Relaxed surfaces of Ga4CdTiO12Sc2 (P-1)

Miller indices refer to the conventional cell with roughly a = 12.8 Å, b = 6.3 Å, c = 6.0 Å, alpha = 90.0°, beta = 102.5°, gamma = 90.0°. A slab's termination, or an adsorbate's site, needn't be the most stable one. Unless it was free, the lattice is the bulk crystal's, which may come from another functional.

A (100) slab with H2O added as an adsorbate (2 Cd, 8 Ga, 2 H, 25 O, 4 Sc and 2 Ti atoms), relaxed in r2SCAN with the first 12 atoms held:
43
Lattice="5.9421 0 0 0.0163 6.3663 0 0 0 25.6465" pbc="T T F"
O 2.248 0.979 6.404
O 4.907 0.987 6.422
O 2.255 3.713 6.41
O 4.909 3.713 6.44
Cd 3.592 5.532 6.484
Ti 3.571 2.344 6.769
Ga 0.61 0.819 7.251
Ga 0.617 3.873 7.257
O 0.61 5.532 8.158
O 0.641 2.343 8.347
O 3.558 2.342 8.654
O 3.503 5.544 8.719
Ga 3.596 3.976 9.636
Ga 3.581 0.725 9.674
Sc 0.586 5.532 10.308
Sc 0.553 2.345 10.397
O 5.225 3.947 10.448
O 5.222 0.744 10.461
O 2.011 0.779 10.639
O 2.017 3.931 10.591
O 0.784 5.521 12.512
O 0.777 2.363 12.561
O 3.518 2.348 12.7
Sc 2.246 3.952 12.747
O 3.523 5.556 12.694
Sc 2.209 0.765 12.84
Ga 5.143 2.31 13.525
Ga 5.162 5.578 13.492
O 5.234 0.753 14.465
O 5.179 3.951 14.503
O 2.15 3.954 14.787
O 2.187 0.764 14.985
Ga 2.173 2.426 15.874
Ga 2.179 5.474 15.885
Ti 5.158 3.957 16.38
Cd 5.099 0.75 16.74
O 3.821 2.584 16.706
O 0.552 5.308 16.749
O 3.818 5.29 16.726
O 0.56 2.605 16.766
H 0.522 1.8 18.602
O 0.017 1.083 19.027
H 0.653 0.372 19.16

A (100) slab with H2O added as an adsorbate (2 Cd, 8 Ga, 2 H, 25 O, 4 Sc and 2 Ti atoms), relaxed in r2SCAN with the first 12 atoms held:
43
Lattice="5.9421 0 0 0.0163 6.3663 0 0 0 25.6465" pbc="T T F"
O 2.248 0.979 6.404
O 4.907 0.987 6.422
O 2.255 3.713 6.41
O 4.909 3.713 6.44
Cd 3.592 5.532 6.484
Ti 3.571 2.344 6.769
Ga 0.61 0.819 7.251
Ga 0.617 3.873 7.257
O 0.61 5.532 8.158
O 0.641 2.343 8.347
O 3.558 2.342 8.654
O 3.503 5.544 8.719
Ga 3.593 3.976 9.629
Ga 3.579 0.726 9.662
Sc 0.569 5.532 10.32
O 5.217 0.751 10.45
Sc 0.54 2.348 10.405
O 5.219 3.952 10.444
O 2.013 0.773 10.636
O 2.019 3.926 10.591
O 0.791 5.514 12.527
O 0.785 2.369 12.565
O 3.544 2.346 12.739
Sc 2.265 3.945 12.726
O 3.555 5.532 12.723
Sc 2.246 0.756 12.785
Ga 5.173 2.374 13.597
Ga 5.187 5.515 13.577
O 5.249 0.758 14.466
O 5.193 3.944 14.637
O 2.15 3.933 14.79
O 2.19 0.753 14.918
Ga 2.33 2.386 15.769
Ga 2.116 5.484 15.808
Cd 5.161 0.778 16.654
O 3.883 2.536 16.714
O 0.545 5.361 16.725
Ti 5.029 4.109 16.759
O 3.697 5.372 16.764
O 0.811 2.454 16.886
H 0.954 2.715 17.808
O 5.306 3.853 18.599
H 4.578 3.424 19.059

A (100) slab with H2O added as an adsorbate (2 Cd, 8 Ga, 2 H, 25 O, 4 Sc and 2 Ti atoms), relaxed in r2SCAN with the first 12 atoms held:
43
Lattice="5.9421 0 0 0.0163 6.3663 0 0 0 25.6465" pbc="T T F"
O 2.248 0.979 6.404
O 4.907 0.987 6.422
O 2.255 3.713 6.41
O 4.909 3.713 6.44
Cd 3.592 5.532 6.484
Ti 3.571 2.344 6.769
Ga 0.61 0.819 7.251
Ga 0.617 3.873 7.257
O 0.61 5.532 8.158
O 0.641 2.343 8.347
O 3.558 2.342 8.654
O 3.503 5.544 8.719
Ga 3.595 3.976 9.635
Ga 3.579 0.725 9.672
Sc 0.583 5.532 10.309
Sc 0.551 2.347 10.397
O 5.224 3.953 10.447
O 5.22 0.749 10.457
O 2.011 0.77 10.642
O 2.018 3.922 10.59
O 0.783 5.512 12.512
O 0.774 2.369 12.559
O 3.522 2.339 12.701
Sc 2.244 3.939 12.746
O 3.524 5.532 12.7
Sc 2.217 0.757 12.827
Ga 5.145 2.333 13.536
Ga 5.163 5.54 13.502
O 5.234 0.745 14.425
O 5.178 3.942 14.555
O 2.151 3.935 14.794
O 2.183 0.763 14.965
Ga 2.181 5.476 15.848
Ga 2.174 2.41 15.88
Ti 5.163 3.987 16.493
Cd 5.139 0.77 16.626
O 0.565 5.329 16.731
O 3.807 5.322 16.71
O 0.564 2.557 16.78
O 3.795 2.559 16.757
H 5.905 3.239 18.808
H 4.368 3.255 18.801
O 5.143 3.833 18.765

A (100) slab (2 Cd, 8 Ga, 24 O, 4 Sc and 2 Ti atoms), relaxed in r2SCAN with the first 12 atoms held:
40
Lattice="5.9421 0 0 0.0163 6.3663 0 0 0 25.6465" pbc="T T F"
O 2.248 0.979 6.404
O 4.907 0.987 6.422
O 2.255 3.713 6.41
O 4.909 3.713 6.44
Cd 3.592 5.532 6.484
Ti 3.571 2.344 6.769
Ga 0.61 0.819 7.251
Ga 0.617 3.873 7.257
O 0.61 5.532 8.158
O 0.641 2.343 8.347
O 3.558 2.342 8.654
O 3.503 5.544 8.719
Ga 3.594 3.976 9.639
Ga 3.576 0.725 9.677
Sc 0.585 5.533 10.302
Sc 0.553 2.346 10.393
O 5.224 3.953 10.448
O 5.218 0.75 10.461
O 2.006 0.77 10.641
O 2.015 3.922 10.59
O 0.778 5.518 12.508
O 0.769 2.364 12.558
O 3.503 2.335 12.692
O 3.51 5.537 12.681
Sc 2.199 0.754 12.845
Sc 2.231 3.942 12.754
Ga 5.13 2.311 13.508
Ga 5.149 5.562 13.474
O 5.216 0.744 14.429
O 5.172 3.945 14.494
O 2.148 3.945 14.799
O 2.173 0.756 14.989
Ga 2.166 2.416 15.892
Ga 2.175 5.469 15.896
Ti 5.153 3.944 16.379
Cd 5.138 0.756 16.666
O 0.529 2.571 16.739
O 3.817 2.577 16.709
O 0.538 5.304 16.745
O 3.822 5.304 16.725
